Relaxed crystal structures

Sr2AsI (R-3m), relaxed in HSE06:
{"group": "R-3m", "cell": {"a": 4.62, "c": 23.614}, "sites": [["As", "3a", 0, 0, 0], ["I", "3b", 0, 0, 0.5], ["Sr", "6c", 0, 0, 0.2677]]}

Sr2AuAs (Fm-3m), relaxed in HSE06:
{"group": "Fm-3m", "cell": {"a": 7.639}, "sites": [["Au", "4a", 0, 0, 0], ["As", "4b", 0.5, 0.5, 0.5], ["Sr", "8c", 0.25, 0.25, 0.25]]}

KSrAs (P63/mmc), relaxed in HSE06:
{"group": "P6_3/mmc", "cell": {"a": 5.519, "c": 6.866}, "sites": [["K", "2a", 0, 0, 0], ["Sr", "2c", "1/3", "2/3", 0.25], ["As", "2d", "1/3", "2/3", 0.75]]}

KSrAs (P-6m2), relaxed in HSE06:
{"group": "P-6m2", "cell": {"a": 5.162, "c": 5.36}, "sites": [["K", "1a", 0, 0, 0], ["Sr", "1d", "1/3", "2/3", 0.5], ["As", "1f", "2/3", "1/3", 0.5]]}

Sr3AsCl3 (Pm-3m), relaxed in HSE06:
{"group": "Pm-3m", "cell": {"a": 6.101}, "sites": [["As", "1a", 0, 0, 0], ["Sr", "3d", 0.5, 0, 0], ["Cl", "3c", 0, 0.5, 0.5]]}

CsSrAs (P4/nmm), relaxed in HSE06:
{"group": "P4/nmm", "origin": 2, "cell": {"a": 5.486, "c": 8.311}, "sites": [["Sr", "2a", 0.75, 0.25, 0], ["As", "2c", 0.25, 0.25, 0.1836], ["Cs", "2c", 0.25, 0.25, 0.6209]]}

SrCuI3 (I-4m2), relaxed in HSE06:
{"group": "I-4m2", "cell": {"a": 4.705, "c": 17.969}, "sites": [["Sr", "2a", 0, 0, 0], ["I", "2b", 0, 0, 0.5], ["I", "4e", 0, 0, 0.1766], ["Cu", "2c", 0, 0.5, 0.25]]}

RbSrAs (F-43m), relaxed in HSE06:
{"group": "F-43m", "cell": {"a": 7.754}, "sites": [["Sr", "4a", 0, 0, 0], ["Rb", "4b", 0.5, 0.5, 0.5], ["As", "4c", 0.25, 0.25, 0.25]]}

SrCuBi (P63/mmc), relaxed in HSE06:
{"group": "P6_3/mmc", "cell": {"a": 4.663, "c": 8.903}, "sites": [["Sr", "2a", 0, 0, 0], ["Cu", "2c", "1/3", "2/3", 0.25], ["Bi", "2d", "1/3", "2/3", 0.75]]}
